Relaxed structures from a DFT study of an N vacancy near the interface of pseudomorphic Al0.25Ga0.75N on GaN(0001)

They can include metastable forms and reference structures, such as a clean host or a free molecule. Learned potentials proposed many of the starting structures, and made any amorphous part.

A periodic cell (Al20Ga140N159, charge +1), relaxed in r2SCAN:
319
Lattice="12.7344 0 0 0 11.0283 0 0 0 25.7721" pbc="T T T"
N 0 1.841 0.712
N 3.185 1.839 0.665
N 6.368 1.841 0.711
N 9.55 1.84 0.667
N 1.59 4.595 0.712
N 4.778 4.595 0.71
N 7.957 4.595 0.711
N 11.144 4.596 0.712
N 0 7.353 0.667
N 3.184 7.355 0.712
N 6.367 7.355 0.665
N 9.55 7.357 0.711
N 1.593 10.11 0.712
N 4.774 10.11 0.71
N 7.96 10.111 0.712
N 11.14 10.11 0.711
Ga 1.597 0.923 1.342
Ga 4.77 0.923 1.342
Ga 7.964 0.924 1.344
Ga 11.137 0.923 1.343
Ga 3.184 3.671 1.341
Ga 9.55 3.672 1.343
Ga 1.586 6.437 1.342
Ga 4.781 6.437 1.341
Ga 7.953 6.438 1.341
Ga 11.147 6.438 1.342
Ga 0 9.185 1.342
Ga 6.366 9.186 1.342
Ga 0 3.678 1.354
Ga 6.367 3.678 1.354
Ga 3.184 9.191 1.353
Ga 9.55 9.192 1.355
N 1.593 0.921 3.295
N 4.773 0.921 3.295
N 7.96 0.921 3.296
N 11.139 0.921 3.295
N 3.183 3.675 3.294
N 6.366 3.677 3.302
N 9.549 3.675 3.295
N 12.733 3.677 3.302
N 1.589 6.435 3.295
N 4.777 6.435 3.294
N 7.956 6.435 3.294
N 11.143 6.435 3.295
N 3.183 9.191 3.301
N 6.366 9.189 3.295
N 9.549 9.191 3.303
N 12.733 9.189 3.295
Ga -0.001 1.838 3.935
Ga 3.183 1.839 3.938
Ga 6.366 1.838 3.935
Ga 9.55 1.839 3.939
Ga 1.592 4.596 3.934
Ga 4.774 4.596 3.934
Ga 7.959 4.597 3.935
Ga 11.141 4.597 3.935
Ga -0.001 7.353 3.938
Ga 3.183 7.352 3.934
Ga 6.366 7.353 3.938
Ga 9.55 7.352 3.935
Ga 1.59 10.111 3.934
Ga 4.775 10.11 3.935
Ga 7.957 10.11 3.936
Ga 11.142 10.111 3.935
N 3.182 1.838 5.891
N 6.366 1.838 5.89
N 9.549 1.838 5.892
N 12.732 1.838 5.889
N 1.59 4.595 5.889
N 4.774 4.595 5.889
N 7.958 4.596 5.89
N 11.14 4.596 5.89
N 3.182 7.352 5.888
N 6.366 7.352 5.891
N 9.549 7.352 5.89
N 12.732 7.353 5.891
N 1.59 10.11 5.889
N 4.774 10.11 5.889
N 7.957 10.11 5.89
N 11.141 10.11 5.89
Ga 1.589 0.919 6.525
Ga 4.774 0.919 6.526
Ga 7.957 0.919 6.527
Ga 11.141 0.919 6.526
Ga 3.182 3.677 6.525
Ga 6.365 3.676 6.526
Ga 9.549 3.677 6.526
Ga 12.732 3.676 6.526
Ga 1.59 6.433 6.525
Ga 4.773 6.433 6.525
Ga 7.957 6.433 6.526
Ga 11.14 6.433 6.526
Ga 3.182 9.19 6.525
Ga 6.365 9.191 6.526
Ga 9.549 9.191 6.526
Ga 12.732 9.191 6.526
N 1.588 0.919 8.482
N 4.773 0.919 8.482
N 7.956 0.919 8.483
N 11.139 0.919 8.483
N 3.181 3.676 8.481
N 6.365 3.676 8.485
N 9.548 3.676 8.483
N 12.731 3.676 8.484
N 1.589 6.433 8.48
N 4.773 6.433 8.481
N 7.957 6.432 8.483
N 11.139 6.432 8.482
N 3.181 9.19 8.483
N 6.365 9.19 8.482
N 9.548 9.19 8.485
N 12.731 9.191 8.482
Ga 3.181 1.838 9.113
Ga 6.364 1.837 9.116
Ga 9.548 1.838 9.115
Ga 12.731 1.836 9.117
Ga 1.59 4.596 9.115
Ga 4.772 4.595 9.116
Ga 7.958 4.595 9.117
Ga 11.138 4.595 9.117
Ga 3.181 7.35 9.114
Ga 6.364 7.352 9.113
Ga 9.548 7.351 9.116
Ga 12.732 7.352 9.113
Ga 1.588 10.11 9.115
Ga 4.774 10.109 9.115
Ga 7.955 10.11 9.116
Ga 11.141 10.11 9.117
N 3.18 1.837 11.07
N 6.364 1.835 11.077
N 9.547 1.837 11.073
N 12.73 1.834 11.077
N 1.591 4.596 11.074
N 4.771 4.595 11.075
N 7.959 4.595 11.079
N 11.136 4.595 11.077
N 3.18 7.348 11.073
N 9.548 7.35 11.076
N 6.364 7.352 11.07
N 12.731 7.351 11.069
N 1.586 10.11 11.074
N 4.774 10.11 11.076
N 7.953 10.11 11.078
N 11.141 10.111 11.078
Ga 1.589 0.919 11.707
Ga 4.77 0.919 11.707
Ga 7.957 0.919 11.707
Ga 11.137 0.92 11.712
Ga 3.18 3.674 11.707
Ga 6.363 3.675 11.698
Ga 9.548 3.672 11.712
Ga 12.732 3.676 11.697
Ga 1.587 6.433 11.707
Ga 4.773 6.433 11.707
Ga 7.954 6.434 11.708
Ga 11.141 6.434 11.708
Ga 3.179 9.188 11.695
Ga 6.363 9.187 11.707
Ga 9.547 9.19 11.698
Ga 12.731 9.187 11.707
N 12.731 3.676 13.649
N 3.179 9.188 13.646
N 1.618 0.936 13.672
N 4.741 0.936 13.675
N 7.985 0.936 13.679
N 11.104 0.938 13.682
N 3.18 3.64 13.672
N 9.547 3.635 13.683
N 6.364 3.673 13.654
N 1.557 6.45 13.67
N 4.803 6.449 13.672
N 7.925 6.45 13.673
N 11.169 6.451 13.673
N 6.364 9.154 13.676
N 9.545 9.191 13.654
N 12.73 9.154 13.671
Al 3.178 1.838 14.268
Ga 6.363 1.835 14.277
Al 9.542 1.834 14.277
Ga 12.732 1.839 14.281
Ga 1.589 4.595 14.281
Ga 4.77 4.594 14.282
Ga 7.955 4.596 14.282
Ga 11.142 4.596 14.281
Al 6.363 7.349 14.269
Ga 3.179 7.35 14.281
Ga 9.547 7.351 14.282
Al 12.732 7.351 14.269
Ga 1.588 10.108 14.28
Ga 4.768 10.106 14.279
Ga 7.953 10.109 14.277
Ga 11.141 10.107 14.281
N 3.18 1.838 16.166
N 9.533 1.83 16.201
N 12.73 1.874 16.244
N 1.559 4.576 16.242
N 4.807 4.573 16.244
N 7.926 4.578 16.245
N 11.17 4.577 16.245
N 3.181 7.385 16.241
N 6.364 7.35 16.167
N 9.546 7.392 16.245
N 12.732 7.352 16.167
N 1.619 10.091 16.241
N 4.738 10.088 16.24
N 11.109 10.091 16.244
N 6.364 1.867 16.258
N 7.981 10.094 16.258
Ga 1.595 0.92 16.839
Ga 4.754 0.914 16.836
Ga 7.945 0.913 16.842
Ga 11.143 0.916 16.837
Al -0.001 3.678 16.839
Ga 3.18 3.669 16.842
Al 6.367 3.679 16.836
Ga 9.548 3.68 16.837
Ga 1.583 6.435 16.842
Ga 4.777 6.433 16.841
Ga 7.95 6.439 16.841
Ga 11.147 6.441 16.839
Ga 0 9.181 16.841
Al 3.176 9.185 16.837
Ga 6.351 9.176 16.836
Al 9.552 9.192 16.836
N 6.383 3.657 18.732
N 12.733 3.679 18.733
N 3.18 9.186 18.731
N 9.54 9.216 18.732
N 1.63 0.936 18.799
N 4.746 0.93 18.796
N 11.114 0.936 18.798
N 3.186 3.636 18.8
N 9.549 3.647 18.799
N 4.812 6.446 18.801
N 1.557 6.452 18.801
N 7.925 6.454 18.801
N 11.169 6.466 18.8
N 6.361 9.157 18.797
N 12.73 9.156 18.801
Al 3.183 1.841 19.408
Ga 6.353 1.834 19.397
Ga 0.024 1.853 19.412
Al 9.67 1.909 19.443
Ga 1.59 4.596 19.41
Ga 4.777 4.588 19.41
Ga 7.952 4.601 19.415
Ga 11.164 4.615 19.412
Al 6.365 7.347 19.409
Al 0.002 7.357 19.408
Ga 3.182 7.354 19.409
Ga 9.544 7.363 19.412
Ga 1.597 10.103 19.41
Ga 4.757 10.098 19.41
Ga 7.946 10.1 19.398
Ga 11.142 10.103 19.416
N 3.188 1.839 21.293
N 9.548 1.839 21.288
N 6.38 1.87 21.342
N 0 7.354 21.294
N 6.369 7.357 21.293
N 7.991 10.107 21.342
N 0 1.878 21.363
N 1.56 4.576 21.364
N 4.812 4.574 21.361
N 7.928 4.581 21.363
N 11.175 4.579 21.363
N 3.185 7.389 21.363
N 9.549 7.397 21.362
N 1.625 10.091 21.364
N 4.741 10.09 21.361
N 11.112 10.093 21.364
Ga 1.602 0.922 21.976
Ga 4.766 0.918 21.971
Ga 7.966 0.925 21.983
Ga 11.149 0.917 21.983
Al 0.003 3.68 21.977
Ga 3.184 3.67 21.975
Al 6.37 3.681 21.97
Ga 9.55 3.686 21.983
Ga 1.586 6.437 21.975
Ga 4.782 6.438 21.974
Ga 7.952 6.444 21.977
Ga 11.15 6.444 21.977
Ga 0.004 9.181 21.977
Al 3.181 9.188 21.975
Ga 6.36 9.184 21.972
Al 9.555 9.194 21.97
N 1.628 0.941 23.926
N 4.745 0.942 23.92
N 7.996 0.942 23.923
N 11.107 0.942 23.926
N 3.185 3.637 23.925
N 9.551 3.636 23.926
N 0 3.678 23.864
N 6.369 3.674 23.856
N 1.557 6.455 23.926
N 4.812 6.454 23.925
N 7.924 6.454 23.926
N 11.176 6.456 23.926
N -0.001 9.152 23.927
N 3.184 9.192 23.863
N 6.37 9.154 23.92
N 9.547 9.195 23.857
Ga 0.003 1.846 24.538
Al 3.185 1.84 24.543
Ga 6.367 1.845 24.538
Al 9.553 1.841 24.548
Ga 1.589 4.595 24.536
Ga 4.78 4.594 24.534
Ga 7.953 4.594 24.537
Ga 11.149 4.596 24.538
Al 0.001 7.354 24.545
Ga 3.184 7.357 24.536
Al 6.367 7.354 24.543
Ga 9.55 7.36 24.536
Ga 1.597 10.108 24.537
Ga 4.771 10.108 24.535
Ga 7.963 10.108 24.539
Ga 11.138 10.107 24.537

A periodic cell (Al20Ga140N159, charge +3), relaxed in HSE06:
319
Lattice="12.7344 0 0 0 11.0283 0 0 0 25.7721" pbc="T T T"
N 3.182 1.838 0.674
N 6.368 1.839 0.716
N 9.546 1.836 0.671
N 12.732 1.84 0.719
N 1.588 4.593 0.714
N 4.776 4.593 0.718
N 7.956 4.594 0.722
N 11.143 4.593 0.719
N 3.183 7.354 0.716
N 6.366 7.352 0.676
N 9.549 7.354 0.72
N 12.732 7.352 0.671
N 1.592 10.108 0.717
N 4.772 10.108 0.723
N 7.959 10.11 0.717
N 11.139 10.108 0.721
Ga 1.595 0.921 1.355
Ga 4.768 0.922 1.356
Ga 7.963 0.922 1.359
Ga 11.136 0.922 1.355
Ga 0 3.676 1.367
Ga 3.181 3.67 1.354
Ga 6.365 3.676 1.368
Ga 9.55 3.669 1.355
Ga 1.585 6.435 1.351
Ga 4.778 6.436 1.355
Ga 7.952 6.437 1.359
Ga 11.147 6.436 1.355
Ga 0 9.182 1.354
Ga 3.18 9.188 1.367
Ga 6.366 9.184 1.356
Ga 9.549 9.19 1.369
N 1.592 0.92 3.301
N 4.773 0.92 3.301
N 7.959 0.92 3.303
N 11.138 0.92 3.301
N 3.182 3.674 3.3
N 6.366 3.675 3.309
N 9.549 3.673 3.301
N 12.732 3.676 3.308
N 1.588 6.434 3.298
N 4.776 6.434 3.301
N 7.956 6.434 3.304
N 11.142 6.434 3.301
N 3.182 9.19 3.309
N 6.367 9.188 3.302
N 9.548 9.191 3.31
N 12.732 9.188 3.3
Ga 3.182 1.838 3.944
Ga 6.366 1.837 3.944
Ga 9.549 1.838 3.947
Ga 12.733 1.837 3.941
Ga 1.591 4.596 3.94
Ga 4.773 4.595 3.941
Ga 7.958 4.594 3.943
Ga 11.14 4.595 3.941
Ga -0.001 7.351 3.943
Ga 3.181 7.35 3.94
Ga 6.365 7.352 3.945
Ga 9.55 7.351 3.942
Ga 1.589 10.109 3.94
Ga 4.775 10.11 3.942
Ga 7.957 10.11 3.945
Ga 11.142 10.11 3.942
N 3.183 1.837 5.895
N 6.367 1.837 5.898
N 9.548 1.837 5.899
N 12.732 1.837 5.894
N 1.591 4.595 5.891
N 4.775 4.594 5.894
N 7.958 4.594 5.896
N 11.14 4.595 5.894
N -0.001 7.352 5.893
N 3.182 7.351 5.892
N 6.366 7.353 5.896
N 9.549 7.353 5.895
N 1.59 10.109 5.892
N 4.775 10.11 5.896
N 7.957 10.11 5.898
N 11.141 10.11 5.896
Ga 1.59 0.918 6.523
Ga 4.774 0.919 6.527
Ga 7.957 0.919 6.53
Ga 11.141 0.919 6.527
Ga -0.001 3.676 6.523
Ga 3.181 3.676 6.523
Ga 6.365 3.675 6.527
Ga 9.55 3.676 6.527
Ga 1.591 6.433 6.523
Ga 4.773 6.433 6.523
Ga 7.958 6.433 6.524
Ga 11.142 6.433 6.523
Ga -0.001 9.19 6.523
Ga 3.181 9.189 6.523
Ga 6.366 9.191 6.527
Ga 9.549 9.19 6.527
N 1.59 0.918 8.481
N 4.775 0.92 8.488
N 7.957 0.919 8.494
N 11.14 0.92 8.488
N -0.001 3.676 8.483
N 3.181 3.676 8.481
N 6.365 3.674 8.491
N 9.55 3.674 8.489
N 1.59 6.433 8.481
N 4.773 6.433 8.481
N 7.958 6.433 8.482
N 11.141 6.433 8.481
N -0.001 9.19 8.481
N 3.181 9.189 8.483
N 6.367 9.191 8.489
N 9.547 9.191 8.491
Ga 0.001 1.838 9.104
Ga 3.179 1.84 9.101
Ga 6.366 1.836 9.113
Ga 9.55 1.838 9.111
Ga 1.591 4.597 9.106
Ga 4.77 4.597 9.104
Ga 7.959 4.597 9.104
Ga 11.143 4.597 9.105
Ga 6.365 7.349 9.102
Ga 9.55 7.348 9.105
Ga 0 7.352 9.103
Ga 3.181 7.35 9.106
Ga 1.589 10.11 9.105
Ga 4.772 10.108 9.104
Ga 7.957 10.11 9.113
Ga 11.145 10.108 9.104
N 0.001 1.837 11.07
N 3.179 1.84 11.065
N 6.368 1.834 11.095
N 9.548 1.837 11.09
N 1.593 4.597 11.071
N 4.768 4.597 11.07
N 7.96 4.599 11.072
N 11.143 4.598 11.071
N 3.181 7.349 11.071
N 6.365 7.348 11.066
N 9.551 7.346 11.072
N 0 7.352 11.066
N 1.588 10.111 11.071
N 4.772 10.108 11.071
N 7.955 10.112 11.096
N 11.147 10.109 11.071
Ga 1.592 0.919 11.691
Ga 4.759 0.915 11.68
Ga 7.961 0.92 11.697
Ga 11.152 0.915 11.684
Ga 0.002 3.677 11.68
Ga 3.179 3.675 11.692
Ga 6.363 3.689 11.67
Ga 9.553 3.686 11.684
Ga 1.588 6.433 11.693
Ga 4.771 6.434 11.692
Ga 7.956 6.437 11.692
Ga 11.148 6.435 11.691
Ga 0.003 9.185 11.691
Ga 3.177 9.187 11.68
Ga 6.354 9.18 11.681
Ga 9.561 9.183 11.671
N 0.002 3.676 13.642
N 6.362 3.695 13.637
N 3.179 9.189 13.641
N 9.564 9.178 13.637
N 1.62 0.933 13.665
N 4.727 0.929 13.66
N 11.127 0.931 13.66
N 3.181 3.641 13.667
N 9.555 3.659 13.661
N 1.561 6.45 13.665
N 4.798 6.45 13.667
N 7.928 6.452 13.669
N 11.176 6.452 13.667
N 6.351 9.143 13.662
N 0 9.156 13.665
N 7.987 0.936 13.755
Al 3.169 1.841 14.25
Ga 6.307 1.872 14.199
Al 9.602 1.868 14.201
Ga 7.958 10.041 14.199
Ga 0.011 1.843 14.261
Ga 1.59 4.598 14.265
Ga 4.762 4.603 14.263
Ga 7.959 4.601 14.261
Ga 11.157 4.603 14.261
Al 6.359 7.338 14.251
Ga 9.557 7.341 14.264
Al 0.005 7.354 14.252
Ga 3.176 7.354 14.264
Ga 1.591 10.107 14.264
Ga 4.761 10.102 14.26
Ga 11.151 10.105 14.261
N 9.58 1.857 16.148
N 3.183 1.838 16.159
N 0.001 1.874 16.234
N 6.347 1.881 16.231
N 1.562 4.579 16.236
N 4.805 4.574 16.236
N 7.93 4.575 16.24
N 11.176 4.58 16.235
N 6.366 7.348 16.162
N 0.002 7.356 16.158
N 3.181 7.388 16.233
N 9.549 7.388 16.238
N 1.621 10.09 16.233
N 4.744 10.091 16.238
N 7.984 10.07 16.232
N 11.11 10.094 16.238
Ga 7.959 0.919 16.27
Ga 1.597 0.916 16.812
Ga 4.749 0.913 16.808
Ga 11.156 0.915 16.811
Al 0.005 3.678 16.82
Ga 3.177 3.67 16.823
Al 6.366 3.69 16.81
Ga 9.557 3.692 16.811
Ga 1.585 6.438 16.827
Ga 4.769 6.436 16.813
Ga 7.952 6.439 16.825
Ga 11.159 6.443 16.811
Ga 0.005 9.18 16.827
Al 3.175 9.185 16.825
Ga 6.347 9.17 16.808
Al 9.563 9.185 16.811
N 0.001 3.672 18.726
N 6.373 3.688 18.72
N 3.185 9.193 18.726
N 9.561 9.192 18.72
N 1.624 0.919 18.779
N 4.721 0.924 18.785
N 11.129 0.929 18.784
N 3.182 3.63 18.794
N 9.558 3.668 18.785
N 1.557 6.453 18.792
N 4.788 6.453 18.781
N 7.925 6.451 18.798
N 11.191 6.468 18.78
N 6.343 9.133 18.786
N 12.729 9.159 18.794
Ga 0.066 1.85 19.405
Al 3.129 1.837 19.403
Ga 1.587 4.602 19.407
Ga 4.731 4.637 19.409
Ga 7.956 4.603 19.429
Ga 11.202 4.649 19.406
Al 6.335 7.299 19.405
Ga 9.579 7.305 19.41
Al 0.014 7.364 19.404
Ga 3.166 7.366 19.407
Ga 1.596 10.094 19.408
Ga 4.745 10.091 19.429
Ga 11.156 10.1 19.428
Ga 6.004 2.052 19.538
Al 9.945 2.068 19.548
Ga 7.961 9.687 19.538
N 3.186 1.835 21.285
N 9.553 1.842 21.297
N -0.001 7.351 21.289
N 6.365 7.356 21.286
N 6.362 1.879 21.365
N 12.729 1.874 21.354
N 1.559 4.573 21.357
N 4.809 4.573 21.354
N 7.926 4.581 21.367
N 11.171 4.575 21.354
N 3.182 7.388 21.358
N 9.55 7.394 21.355
N 1.623 10.091 21.359
N 4.739 10.089 21.367
N 7.989 10.085 21.365
N 11.111 10.09 21.367
Ga 1.599 0.916 21.989
Ga 4.732 0.901 22.018
Ga 7.968 0.925 21.977
Ga 11.164 0.901 22.017
Al 0.004 3.678 21.984
Ga 3.176 3.667 21.986
Al 6.368 3.71 22.011
Ga 9.547 3.706 22.018
Ga 1.583 6.434 21.983
Ga 4.772 6.439 21.989
Ga 7.949 6.449 21.992
Ga 11.16 6.443 21.991
Ga 0.01 9.173 21.988
Al 3.17 9.182 21.986
Ga 6.328 9.165 22.018
Al 9.581 9.179 22.011
N 1.625 0.939 23.927
N 4.74 0.938 23.938
N 7.991 0.938 23.904
N 11.107 0.938 23.937
N 3.183 3.635 23.925
N 9.549 3.638 23.937
N 6.367 3.676 23.875
N 12.731 3.675 23.863
N 1.556 6.452 23.925
N 4.81 6.452 23.927
N 7.923 6.454 23.929
N 11.174 6.452 23.928
N 3.182 9.19 23.866
N 6.365 9.15 23.938
N 9.549 9.19 23.875
N 12.732 9.15 23.928
Ga 1.585 4.594 24.547
Ga 3.179 7.356 24.55
Ga 0.004 1.848 24.556
Al 3.178 1.842 24.562
Ga 6.366 1.844 24.556
Al 9.549 1.838 24.56
Ga 4.773 4.594 24.555
Ga 7.951 4.597 24.562
Ga 11.153 4.594 24.556
Al 6.365 7.347 24.565
Al 0.001 7.351 24.557
Ga 9.55 7.354 24.558
Ga 1.595 10.105 24.552
Ga 4.761 10.102 24.563
Ga 7.963 10.106 24.556
Ga 11.142 10.102 24.561

A periodic cell (Al20Ga140N159, charge +2, net moment 1 μB), relaxed in HSE06:
319
Lattice="12.7344 0 0 0 11.0283 0 0 0 25.7721" pbc="T T T"
N -0.001 1.84 0.715
N 3.183 1.838 0.67
N 6.368 1.839 0.713
N 9.548 1.837 0.668
N 1.589 4.594 0.712
N 4.777 4.594 0.714
N 7.956 4.594 0.716
N 11.143 4.594 0.715
N -0.001 7.352 0.669
N 3.183 7.354 0.713
N 6.367 7.352 0.67
N 9.549 7.355 0.715
N 1.593 10.108 0.714
N 4.773 10.108 0.716
N 7.96 10.11 0.713
N 11.139 10.108 0.716
Ga 1.596 0.921 1.346
Ga 4.769 0.922 1.347
Ga 7.963 0.922 1.349
Ga 11.137 0.922 1.347
Ga 3.182 3.671 1.346
Ga 9.55 3.67 1.347
Ga 1.586 6.436 1.345
Ga 4.779 6.436 1.346
Ga 7.953 6.437 1.348
Ga 11.147 6.437 1.347
Ga 0 9.184 1.346
Ga 6.366 9.184 1.348
Ga 0 3.676 1.359
Ga 6.366 3.676 1.36
Ga 3.182 9.189 1.359
Ga 9.55 9.19 1.36
N 1.592 0.92 3.297
N 4.773 0.92 3.297
N 7.959 0.92 3.298
N 11.139 0.92 3.297
N 3.183 3.674 3.296
N 6.366 3.675 3.305
N 9.549 3.673 3.297
N 12.733 3.676 3.304
N 1.589 6.434 3.295
N 4.776 6.434 3.297
N 7.956 6.434 3.298
N 11.143 6.434 3.297
N 3.183 9.19 3.304
N 6.366 9.188 3.297
N 9.549 9.19 3.305
N 12.733 9.188 3.297
Ga -0.001 1.837 3.936
Ga 3.182 1.838 3.939
Ga 6.366 1.837 3.938
Ga 9.55 1.838 3.941
Ga 1.592 4.596 3.935
Ga 4.773 4.595 3.936
Ga 7.959 4.595 3.937
Ga 11.141 4.596 3.936
Ga -0.001 7.352 3.939
Ga 3.182 7.351 3.935
Ga 6.366 7.352 3.94
Ga 9.55 7.351 3.937
Ga 1.59 10.11 3.936
Ga 4.775 10.11 3.937
Ga 7.957 10.11 3.938
Ga 11.142 10.11 3.937
N 3.183 1.838 5.892
N 6.366 1.837 5.893
N 9.549 1.838 5.894
N 12.733 1.837 5.891
N 1.591 4.595 5.889
N 4.774 4.595 5.891
N 7.958 4.595 5.892
N 11.14 4.595 5.891
N 3.182 7.351 5.89
N 6.366 7.352 5.893
N 9.549 7.352 5.891
N 12.733 7.352 5.891
N 1.59 10.109 5.89
N 4.775 10.109 5.892
N 7.957 10.11 5.893
N 11.141 10.109 5.891
Ga 1.59 0.918 6.523
Ga 4.774 0.919 6.525
Ga 7.957 0.919 6.526
Ga 11.142 0.919 6.525
Ga -0.001 3.676 6.523
Ga 3.182 3.676 6.523
Ga 6.365 3.676 6.525
Ga 9.55 3.676 6.525
Ga 1.591 6.433 6.523
Ga 4.773 6.433 6.523
Ga 7.958 6.433 6.523
Ga 11.141 6.433 6.523
Ga -0.001 9.19 6.523
Ga 3.182 9.19 6.522
Ga 6.366 9.19 6.525
Ga 9.549 9.19 6.525
N 1.59 0.918 8.481
N 4.774 0.919 8.484
N 7.957 0.918 8.487
N 11.14 0.919 8.484
N 3.182 3.676 8.48
N 6.365 3.675 8.487
N 9.549 3.675 8.484
N 12.733 3.676 8.483
N 1.59 6.433 8.48
N 4.773 6.433 8.481
N 7.957 6.433 8.482
N 11.141 6.433 8.481
N 3.181 9.19 8.483
N 6.366 9.19 8.485
N 9.548 9.19 8.487
N 12.733 9.19 8.481
Ga -0.001 1.837 9.109
Ga 3.18 1.839 9.106
Ga 6.365 1.836 9.112
Ga 9.55 1.838 9.11
Ga 1.591 4.596 9.109
Ga 4.771 4.596 9.109
Ga 7.959 4.596 9.109
Ga 11.141 4.596 9.109
Ga 9.55 7.349 9.109
Ga -0.001 7.352 9.107
Ga 3.181 7.35 9.109
Ga 6.365 7.35 9.106
Ga 1.589 10.11 9.109
Ga 4.773 10.109 9.108
Ga 7.956 10.109 9.112
Ga 11.143 10.109 9.109
N -0.001 1.836 11.073
N 3.18 1.838 11.067
N 6.366 1.835 11.083
N 9.549 1.838 11.078
N 1.593 4.596 11.072
N 4.77 4.596 11.073
N 7.96 4.597 11.074
N 11.14 4.597 11.073
N 3.181 7.349 11.072
N 6.365 7.35 11.068
N 9.55 7.348 11.073
N -0.001 7.352 11.067
N 1.587 10.11 11.072
N 4.774 10.109 11.073
N 7.955 10.111 11.084
N 11.145 10.11 11.074
Ga 1.591 0.919 11.698
Ga 4.765 0.917 11.691
Ga 7.96 0.92 11.698
Ga 11.145 0.918 11.695
Ga 0 3.676 11.687
Ga 3.18 3.674 11.698
Ga 6.364 3.682 11.682
Ga 9.551 3.679 11.695
Ga 1.588 6.433 11.699
Ga 4.773 6.434 11.698
Ga 7.955 6.435 11.698
Ga 11.145 6.434 11.698
Ga 0 9.186 11.698
Ga 3.179 9.188 11.686
Ga 6.36 9.183 11.692
Ga 9.554 9.186 11.682
N -0.001 3.676 13.645
N 6.364 3.683 13.645
N 3.18 9.189 13.644
N 9.555 9.185 13.645
N 1.619 0.935 13.668
N 4.736 0.933 13.668
N 7.987 0.936 13.702
N 11.116 0.934 13.67
N 3.181 3.641 13.669
N 9.551 3.647 13.67
N 1.56 6.45 13.668
N 4.801 6.45 13.669
N 7.928 6.45 13.671
N 11.172 6.451 13.67
N 6.359 9.149 13.668
N 12.733 9.155 13.668
Al 9.57 1.85 14.23
Ga 6.339 1.852 14.231
Ga 7.957 10.079 14.231
Ga 0.005 1.842 14.27
Al 3.174 1.84 14.258
Ga 1.589 4.596 14.273
Ga 4.767 4.598 14.272
Ga 7.957 4.598 14.269
Ga 11.15 4.598 14.27
Al 6.362 7.344 14.259
Ga 9.552 7.347 14.272
Al 0.001 7.352 14.26
Ga 3.178 7.353 14.272
Ga 1.591 10.107 14.272
Ga 4.764 10.104 14.267
Ga 11.146 10.106 14.27
N 3.182 1.838 16.163
N 9.56 1.845 16.169
N 6.353 1.875 16.242
N 12.732 1.874 16.239
N 1.561 4.577 16.239
N 4.805 4.574 16.24
N 7.928 4.576 16.241
N 11.172 4.578 16.24
N 6.365 7.349 16.164
N 0 7.353 16.163
N 3.182 7.386 16.238
N 9.548 7.389 16.241
N 1.62 10.091 16.238
N 4.742 10.09 16.239
N 7.983 10.079 16.242
N 11.11 10.093 16.241
Ga 7.955 0.918 16.541
Ga 1.596 0.919 16.827
Ga 4.747 0.912 16.822
Ga 11.153 0.914 16.824
Al 0.003 3.678 16.83
Ga 3.178 3.669 16.833
Al 6.366 3.688 16.823
Ga 9.553 3.689 16.825
Ga 1.584 6.436 16.835
Ga 4.773 6.435 16.828
Ga 7.951 6.44 16.833
Ga 11.154 6.441 16.827
Ga 0.004 9.179 16.834
Al 3.175 9.185 16.831
Ga 6.346 9.17 16.823
Al 9.561 9.186 16.823
N 0 3.676 18.73
N 6.376 3.675 18.726
N 3.182 9.189 18.728
N 9.552 9.2 18.726
N 1.625 0.929 18.791
N 4.732 0.927 18.79
N 11.12 0.932 18.791
N 3.184 3.634 18.797
N 9.552 3.654 18.791
N 4.801 6.449 18.792
N 1.557 6.453 18.797
N 7.925 6.45 18.799
N 11.178 6.463 18.791
N 6.351 9.144 18.79
N 12.73 9.157 18.797
Al 3.156 1.841 19.407
Ga 0.039 1.853 19.41
Ga 1.587 4.598 19.408
Ga 4.754 4.611 19.411
Ga 7.953 4.601 19.422
Ga 11.181 4.625 19.411
Al 6.352 7.323 19.408
Ga 9.56 7.333 19.412
Al 0.007 7.359 19.406
Ga 3.174 7.36 19.408
Ga 1.597 10.1 19.409
Ga 4.749 10.094 19.42
Ga 11.149 10.1 19.421
Ga 6.186 1.94 19.469
Al 9.774 1.969 19.485
Ga 7.955 9.9 19.47
N 3.186 1.837 21.29
N 9.552 1.84 21.296
N 0 7.352 21.292
N 6.366 7.354 21.291
N 6.368 1.875 21.36
N 12.732 1.875 21.359
N 1.56 4.575 21.36
N 4.809 4.574 21.359
N 7.927 4.579 21.365
N 11.173 4.577 21.359
N 3.183 7.388 21.36
N 9.55 7.393 21.36
N 1.623 10.091 21.361
N 4.741 10.089 21.364
N 7.989 10.092 21.361
N 11.111 10.091 21.365
Ga 1.6 0.919 21.982
Ga 4.746 0.91 21.996
Ga 7.967 0.925 21.978
Ga 11.156 0.91 21.999
Al 0.003 3.678 21.98
Ga 3.18 3.668 21.981
Al 6.367 3.696 21.992
Ga 9.55 3.693 21.999
Ga 1.583 6.436 21.978
Ga 4.777 6.438 21.982
Ga 7.95 6.445 21.985
Ga 11.156 6.442 21.983
Ga 0.007 9.176 21.982
Al 3.175 9.184 21.98
Ga 6.343 9.171 21.997
Al 9.569 9.184 21.992
N 1.625 0.939 23.926
N 4.742 0.939 23.93
N 7.993 0.939 23.913
N 11.107 0.939 23.93
N 3.183 3.636 23.925
N 9.55 3.637 23.931
N 6.367 3.675 23.866
N 12.733 3.676 23.864
N 1.557 6.453 23.925
N 4.81 6.452 23.926
N 7.924 6.453 23.927
N 11.175 6.453 23.927
N 3.183 9.19 23.864
N 6.367 9.152 23.93
N 9.549 9.191 23.867
N 12.733 9.151 23.927
Ga 0.003 1.847 24.546
Ga 6.366 1.844 24.546
Ga 1.587 4.594 24.541
Ga 4.776 4.593 24.544
Ga 7.952 4.595 24.549
Ga 11.151 4.594 24.546
Al 0.001 7.352 24.55
Ga 3.181 7.357 24.542
Ga 9.55 7.356 24.546
Ga 1.596 10.106 24.543
Ga 4.766 10.104 24.549
Ga 7.963 10.106 24.547
Ga 11.14 10.104 24.548
Al 3.181 1.84 24.552
Al 9.551 1.838 24.553
Al 6.366 7.35 24.553
